Relaxed structures from a DFT study of a free-standing (100) film of 6 cation layers cut from polar orthorhombic (Pca21) Hf0.5Zr0.5O2; polar axis c, Hf and Zr in alternate planes, with 1 × (O replaced by 2 Cl) on each face per 26 Å² cell

They can include metastable forms, forms that only their symmetry keeps from distorting, and reference structures, such as a clean host or a free molecule. Many lattices were held, and may come from another functional. Learned potentials proposed many of the starting structures, and made any amorphous part.

A film (4 Cl, 6 Hf, 22 O and 6 Zr atoms), relaxed in r2SCAN+rVV10:
38
Lattice="5.0387 0 0 0 5.0614 0 0 0 31.6" pbc="T T F"
Cl 0.888 2.77 6.984
Cl 3.022 0.054 7.546
O 0.466 0.518 8.889
Zr 1.248 3.865 9.071
Hf 3.809 1.164 9.598
O 4.591 3.055 9.901
O 2.306 2.421 10.625
O 2.384 4.961 10.578
O 4.671 0.511 11.338
Zr 3.669 3.678 11.762
Hf 1.401 1.169 12.085
O 0.408 3.027 12.556
O 2.735 4.952 13.185
O 2.739 2.406 13.297
O 0.39 0.506 13.87
Zr 1.341 3.686 14.371
Hf 3.693 1.139 14.717
O 4.648 3.005 15.196
O 2.32 4.942 15.798
O 2.316 2.393 15.919
O 4.673 0.482 16.477
Zr 3.7 3.662 16.991
Hf 1.353 1.142 17.334
O 0.406 3.003 17.808
O 2.729 4.934 18.423
O 2.728 2.384 18.531
O 0.378 0.483 19.111
Zr 1.376 3.671 19.626
Hf 3.656 1.119 19.938
O 4.636 2.994 20.343
O 2.381 2.377 21.139
O 2.298 4.937 21.1
O 4.624 0.477 21.737
Zr 3.824 3.639 22.151
Hf 1.266 1.239 22.568
O 0.467 2.968 22.783
Cl 3.013 2.35 24.146
Cl 0.812 0.111 24.616

A film (4 Cl, 6 Hf, 22 O and 6 Zr atoms), relaxed in r2SCAN+rVV10:
38
Lattice="5.0387 0 0 0 5.0614 0 0 0 32.2" pbc="T T F"
Cl 0.46 3.563 6.988
Cl 2.836 1.948 8.078
O 0.418 0.389 9.188
Zr 1.189 3.691 9.264
Hf 3.896 1.099 10.082
O 4.88 2.877 10.509
O 2.653 4.582 10.521
O 2.51 2.13 11.357
O 4.793 0.341 11.823
Zr 3.658 3.654 12.215
Hf 1.282 1.257 12.72
O 0.297 2.981 13.2
O 2.653 4.978 13.576
O 2.67 2.465 13.954
O 0.32 0.497 14.473
Zr 1.319 3.742 14.962
Hf 3.665 1.215 15.292
O 4.658 3.014 15.816
O 2.321 5.008 16.33
O 2.305 2.463 16.544
O 4.662 0.522 17.069
Zr 3.691 3.726 17.587
Hf 1.326 1.21 17.924
O 0.377 3.05 18.416
O 2.697 5.001 18.997
O 2.704 2.453 19.139
O 0.35 0.539 19.705
Zr 1.355 3.736 20.225
Hf 3.635 1.185 20.531
O 4.62 3.053 20.945
O 2.362 2.443 21.741
O 2.281 5.002 21.688
O 4.605 0.54 22.334
Zr 3.803 3.703 22.75
Hf 1.245 1.305 23.164
O 0.445 3.032 23.384
Cl 2.993 2.415 24.744
Cl 0.8 0.174 25.212
